Relaxed surfaces of La2ZrN3 (Immm)

Miller indices refer to the conventional cell with roughly a = 3.5 Å, b = 5.1 Å, c = 10.7 Å. A slab's termination, or an adsorbate's site, needn't be the most stable one. Unless it was free, the lattice is the bulk crystal's, which may come from another functional.

A (103) slab (10 La, 15 N and 5 Zr atoms), relaxed in r2SCAN with the first 6 atoms held:
30
Lattice="4.9753 0 0 -2.4877 7.5812 0 0 0 26.202" pbc="T T F"
N 2.488 5.098 12.866
La 0 0.3 13.107
N 0 2.821 13.101
Zr 2.488 2.821 13.101
La 0 5.341 13.095
N 2.488 0.543 13.336
La 2.488 2.484 7.935
N 0 2.175 8.042
La 0 5.277 7.996
N 2.488 0.079 8.2
N 2.488 5.406 8.316
Zr 0 0.052 8.384
N 2.488 7.521 10.419
N 0 5.212 10.461
La 0 2.736 10.581
Zr 2.488 5.159 10.573
La 2.488 0.191 10.7
N 2.488 2.943 10.674
N 2.488 2.698 15.528
La 2.488 5.451 15.502
Zr 2.488 0.483 15.629
La 0 2.906 15.621
N 0 0.43 15.741
N 0 5.701 15.783
Zr 0 5.589 17.818
N 2.488 0.235 17.886
N 2.488 5.563 18.002
La 0 0.365 18.206
N 0 3.466 18.16
La 2.488 3.157 18.267

A (001) slab (6 La, 9 N and 3 Zr atoms), relaxed in r2SCAN with the first 6 atoms held:
18
Lattice="3.4684 0 0 0 4.9753 0 0 0 30.3272" pbc="T T F"
La 1.734 2.488 13.334
N 1.734 0 13.669
Zr 0 0 15.164
N 0 2.488 15.164
N 1.734 0 16.659
La 1.734 2.488 16.993
La 0 0 7.875
N 0 2.488 8.347
N 1.734 0 9.511
Zr 1.734 2.488 9.641
N 0 2.488 11.254
La 0 0 11.509
La 0 0 18.818
N 0 2.488 19.073
Zr 1.734 2.488 20.687
N 1.734 0 20.816
N 0 2.488 21.98
La 0 0 22.452

A (105) slab (12 La, 18 N and 6 Zr atoms), relaxed in r2SCAN with the first 14 atoms held:
36
Lattice="4.9753 0 0 -2.4877 10.2759 0 0 0 26.1722" pbc="T T F"
La 0 3.941 10.907
La 2.488 6.4 11.542
N 0 6.579 11.825
Zr 0 8.845 12.155
N 2.488 8.845 12.155
N 2.488 0.835 12.486
La 0 1.014 12.769
La 2.488 3.473 13.404
N 0 3.652 13.686
Zr 0 5.918 14.017
N 2.488 5.918 14.017
N 0 8.184 14.348
La 2.488 8.363 14.63
La 2.488 0.546 15.265
La 0 2.17 7.773
N 2.488 2.299 8.198
N 0 4.411 8.497
Zr 2.488 4.364 8.732
La 0 6.85 8.778
N 2.488 6.55 8.95
La 2.488 9.316 9.678
N 0 9.461 10.018
N 0 1.458 10.106
Zr 2.488 1.415 10.238
N 2.488 3.769 10.697
N 0 0.718 15.476
Zr 0 3.072 15.935
N 2.488 3.029 16.066
N 0 5.302 16.155
La 2.488 5.447 16.494
N 2.488 8.213 17.222
Zr 0 0.123 17.44
La 0 7.913 17.394
N 2.488 0.076 17.675
N 0 2.188 17.974
La 2.488 2.317 18.399

A (101) slab (10 La, 15 N and 5 Zr atoms), relaxed in r2SCAN with the first 14 atoms held:
30
Lattice="4.9753 0 0 -2.4877 5.7805 0 0 0 31.2862" pbc="T T F"
N 0 4.74 12.334
Zr 2.488 4.74 12.334
La 0 2.475 13.44
N 2.488 2.794 13.54
N 2.488 5.646 14.437
La 2.488 0.184 14.538
N 0 3.699 15.643
Zr 2.488 3.699 15.643
La 0 1.434 16.749
N 2.488 1.753 16.849
N 2.488 4.605 17.746
La 0 4.924 17.846
N 0 2.659 18.952
Zr 2.488 2.659 18.952
La 2.488 1.976 7.701
N 0 1.838 8.067
N 2.488 0.184 9.069
Zr 0 0.144 9.258
La 0 3.623 9.906
N 2.488 3.816 10.058
N 0 0.92 11.158
La 2.488 1.318 11.295
La 0 0.301 19.992
N 2.488 0.698 20.128
N 2.488 3.583 21.229
La 0 3.776 21.38
Zr 2.488 1.475 22.029
N 0 1.434 22.217
N 0 5.561 23.219
La 2.488 5.423 23.586
